Relaxed surfaces of MgAu5Zn3Mn (R3m)

Miller indices refer to the conventional cell with roughly a = 4.5 Å, c = 27.6 Å. A slab's termination, or an adsorbate's site, needn't be the most stable one. Unless it was free, the lattice is the bulk crystal's, which may come from another functional.

A (11-20) slab with H added as an adsorbate (20 Au, 1 H, 4 Mg, 4 Mn and 12 Zn atoms, net moment 18.1 μB), relaxed in r2SCAN with the first 20 atoms held:
41
Lattice="7.8018 0 0 2.6006 9.1704 0 0 0 21.0766" pbc="T T F"
Mg 7.778 0.02 5.792
Au 5.269 4.593 5.804
Au 7.702 8.279 5.839
Au 2.682 0.822 5.866
Zn 5.179 1.883 5.933
Au 7.81 2.825 5.914
Mn 2.694 3.56 5.944
Zn 5.206 7.238 5.937
Zn 7.763 5.624 5.987
Au 2.59 6.363 6.038
Zn 1.351 1.786 8.02
Mn 6.455 3.7 8.075
Au 1.309 4.589 8.14
Zn 4.008 5.401 8.078
Zn 8.974 7.423 8.062
Au 3.859 8.201 8.127
Mg 6.493 9.149 8.149
Au 6.513 0.95 8.169
Au 3.908 2.719 8.352
Au 6.482 6.412 8.447
Au 2.569 6.416 10.118
Au 7.801 2.723 10.259
Mg 2.668 9.152 10.381
Au 2.679 0.975 10.45
Mn 2.552 3.702 10.517
Au 5.202 4.598 10.461
Zn 7.881 5.404 10.486
Zn 5.111 7.427 10.5
Au 7.8 8.25 10.45
Zn 5.241 1.858 10.601
Zn 3.804 5.682 12.528
Au 6.51 6.393 12.527
Au 6.721 0.771 12.623
Zn 1.319 1.929 12.643
Zn 9.149 7.262 12.643
Mn 6.529 3.524 12.687
Au 3.912 8.287 12.73
Mg 3.947 0.076 12.789
Au 3.753 2.958 12.832
Au 9.076 4.651 12.761
H 5.134 3.173 13.884

A (11-20) slab with H added as an adsorbate (20 Au, 1 H, 4 Mg, 4 Mn and 12 Zn atoms, net moment 18.1 μB), relaxed in r2SCAN with the first 20 atoms held:
41
Lattice="7.8018 0 0 2.6006 9.1704 0 0 0 21.0766" pbc="T T F"
Mg 7.778 0.02 5.792
Au 5.269 4.593 5.804
Au 7.702 8.279 5.839
Au 2.682 0.822 5.866
Zn 5.179 1.883 5.933
Au 7.81 2.825 5.914
Mn 2.694 3.56 5.944
Zn 5.206 7.238 5.937
Zn 7.763 5.624 5.987
Au 2.59 6.363 6.038
Zn 1.351 1.786 8.02
Mn 6.455 3.7 8.075
Au 1.309 4.589 8.14
Zn 4.008 5.401 8.078
Zn 8.974 7.423 8.062
Au 3.859 8.201 8.127
Mg 6.493 9.149 8.149
Au 6.513 0.95 8.169
Au 3.908 2.719 8.352
Au 6.482 6.412 8.447
Au 2.573 6.399 10.125
Au 7.797 2.721 10.208
Mg 2.634 9.135 10.375
Au 2.645 0.951 10.489
Mn 2.54 3.691 10.518
Au 5.189 4.519 10.466
Zn 7.876 5.411 10.483
Zn 5.109 7.374 10.483
Au 7.745 8.246 10.497
Zn 5.226 1.799 10.588
Au 6.473 6.332 12.544
Au 6.692 0.711 12.634
Zn 1.206 1.903 12.598
Mn 6.508 3.483 12.642
Zn 3.803 5.554 12.587
Zn 9.13 7.195 12.638
Au 3.896 8.163 12.677
Au 3.723 2.91 12.844
Au 9.031 4.586 12.774
Mg 3.902 0.03 12.852
H 4.151 1.73 13.995

A (11-20) slab with H added as an adsorbate (20 Au, 1 H, 4 Mg, 4 Mn and 12 Zn atoms, net moment 18.1 μB), relaxed in r2SCAN with the first 20 atoms held:
41
Lattice="7.8018 0 0 2.6006 9.1704 0 0 0 21.0766" pbc="T T F"
Mg 7.778 0.02 5.792
Au 5.269 4.593 5.804
Au 7.702 8.279 5.839
Au 2.682 0.822 5.866
Zn 5.179 1.883 5.933
Au 7.81 2.825 5.914
Mn 2.694 3.56 5.944
Zn 5.206 7.238 5.937
Zn 7.763 5.624 5.987
Au 2.59 6.363 6.038
Zn 1.351 1.786 8.02
Mn 6.455 3.7 8.075
Au 1.309 4.589 8.14
Zn 4.008 5.401 8.078
Zn 8.974 7.423 8.062
Au 3.859 8.201 8.127
Mg 6.493 9.149 8.149
Au 6.513 0.95 8.169
Au 3.908 2.719 8.352
Au 6.482 6.412 8.447
Au 2.564 6.397 10.098
Au 7.826 2.693 10.225
Au 2.596 0.953 10.395
Au 5.204 4.545 10.448
Mg 10.359 9.125 10.428
Zn 5.266 1.751 10.51
Mn 2.548 3.702 10.529
Zn 5.022 7.411 10.49
Au 7.713 8.143 10.478
Zn 7.906 5.345 10.575
Au 6.365 6.34 12.508
Zn 1.241 1.757 12.624
Au 3.946 2.695 12.628
Mn 6.601 3.505 12.622
Zn 3.799 5.561 12.581
Zn 9.042 7.104 12.633
Au 6.48 0.725 12.686
Au 3.712 8.221 12.748
Mg 6.391 9.113 12.804
Au 1.474 4.489 12.951
H 8.152 3.267 13.67

A (11-20) slab with CO added as an adsorbate (20 Au, 1 C, 4 Mg, 4 Mn, 1 O and 12 Zn atoms, net moment 17.8 μB), relaxed in r2SCAN with the first 20 atoms held:
42
Lattice="7.8018 0 0 2.6006 9.1704 0 0 0 21.0766" pbc="T T F"
Mg 7.778 0.02 5.792
Au 5.269 4.593 5.804
Au 7.702 8.279 5.839
Au 2.682 0.822 5.866
Zn 5.179 1.883 5.933
Au 7.81 2.825 5.914
Mn 2.694 3.56 5.944
Zn 5.206 7.238 5.937
Zn 7.763 5.624 5.987
Au 2.59 6.363 6.038
Zn 1.351 1.786 8.02
Mn 6.455 3.7 8.075
Au 1.309 4.589 8.14
Zn 4.008 5.401 8.078
Zn 8.974 7.423 8.062
Au 3.859 8.201 8.127
Mg 6.493 9.149 8.149
Au 6.513 0.95 8.169
Au 3.908 2.719 8.352
Au 6.482 6.412 8.447
Au 2.566 6.406 10.128
Au 7.792 2.712 10.25
Au 2.615 0.94 10.398
Au 7.754 8.199 10.444
Mg 2.598 9.139 10.415
Mn 2.536 3.696 10.486
Au 5.199 4.578 10.454
Zn 7.877 5.385 10.527
Zn 5.063 7.408 10.492
Zn 5.246 1.79 10.582
Au 6.447 6.393 12.531
Zn 1.284 1.863 12.611
Mn 6.583 3.534 12.594
Zn 3.836 5.604 12.584
Zn 9.096 7.218 12.636
Au 6.611 0.765 12.692
Au 3.856 2.82 12.659
Au 3.816 8.246 12.731
Mg 3.881 0.023 12.786
Au 1.37 4.589 12.778
C 6.65 3.536 14.616
O 6.686 3.533 15.753

A (11-20) slab (20 Au, 4 Mg, 4 Mn and 12 Zn atoms, net moment 18.4 μB), relaxed in r2SCAN with the first 20 atoms held:
40
Lattice="7.8018 0 0 2.6006 9.1704 0 0 0 21.0766" pbc="T T F"
Mg 7.778 0.02 5.792
Au 5.269 4.593 5.804
Au 7.702 8.279 5.839
Au 2.682 0.822 5.866
Zn 5.179 1.883 5.933
Au 7.81 2.825 5.914
Mn 2.694 3.56 5.944
Zn 5.206 7.238 5.937
Zn 7.763 5.624 5.987
Au 2.59 6.363 6.038
Zn 1.351 1.786 8.02
Mn 6.455 3.7 8.075
Au 1.309 4.589 8.14
Zn 4.008 5.401 8.078
Zn 8.974 7.423 8.062
Au 3.859 8.201 8.127
Mg 6.493 9.149 8.149
Au 6.513 0.95 8.169
Au 3.908 2.719 8.352
Au 6.482 6.412 8.447
Au 2.574 6.407 10.129
Au 7.808 2.709 10.221
Au 2.609 0.953 10.413
Au 5.199 4.589 10.444
Mg 10.393 9.142 10.431
Mn 2.546 3.698 10.493
Zn 7.887 5.394 10.506
Zn 5.072 7.418 10.509
Au 7.756 8.201 10.465
Zn 5.252 1.79 10.566
Au 6.469 6.366 12.536
Zn 1.28 1.882 12.641
Mn 6.586 3.55 12.632
Zn 3.836 5.613 12.591
Zn 9.104 7.23 12.647
Au 6.603 0.816 12.713
Au 3.89 2.827 12.658
Au 3.811 8.259 12.739
Mg 3.881 0.024 12.793
Au 1.343 4.59 12.765
